Relaxed point defects in BaIr2 (P4132)

Each is one defect in a periodic cell, named by the atoms that it adds and removes. Nearby atoms may have rearranged, and its site needn't be the most stable one. Unless it was free, the lattice is the bulk crystal's, which may come from another functional.

One Ir vacancy (Ba16Ir31), relaxed in r2SCAN:
47
Lattice="6.7446 -6.7446 -6.7446 6.7446 6.7446 -6.7446 6.7446 6.7446 6.7446" pbc="T T T"
Ba 12.664 0.824 -9.302
Ir 11.128 -2.308 -9.087
Ir 11.147 4.383 -9.053
Ir 9.077 1.029 -7.772
Ba 7.569 -2.558 -7.57
Ba 14.355 4.202 -7.586
Ba 7.621 4.229 -7.529
Ir 10.765 2.697 -7.381
Ir 7.4 0.638 -6.093
Ir 14.141 0.655 -6.106
Ir 14.127 7.396 -6.089
Ba 10.947 -0.841 -5.879
Ba 10.931 5.919 -5.92
Ba 17.718 5.96 -5.869
Ir 12.461 2.332 -5.716
Ir 7.798 -1.029 -4.388
Ir 14.518 5.717 -4.412
Ir 7.835 5.521 -4.251
Ba 9.269 2.551 -4.203
Ir 6.117 -2.686 -3.965
Ir 6.036 3.976 -4.042
Ir 12.853 4.02 -4.048
Ir 9.474 -0.662 -2.712
Ir 9.524 6.117 -2.686
Ir 16.186 6.109 -2.724
Ba 5.878 0.832 -2.521
Ba 12.704 0.876 -2.516
Ba 12.648 7.61 -2.542
Ir 11.181 4.403 -2.361
Ir 2.493 1.09 -1.224
Ir 9.055 1.015 -1.049
Ir 9.101 7.798 -1.029
Ba 7.576 4.224 -0.866
Ir 10.72 2.702 -0.708
Ir 10.777 9.474 -0.662
Ir 4.059 2.779 -0.627
Ba 10.968 5.878 0.832
Ir 12.44 9.055 1.015
Ir 5.716 2.356 1.053
Ir 12.266 2.493 1.09
Ir 7.759 5.695 2.31
Ba 2.443 2.443 2.443
Ba 9.296 2.542 2.525
Ba 9.286 9.269 2.551
Ir 6.082 4.033 2.729
Ir 9.447 6.036 3.976
Ir 4.416 4.416 4.416
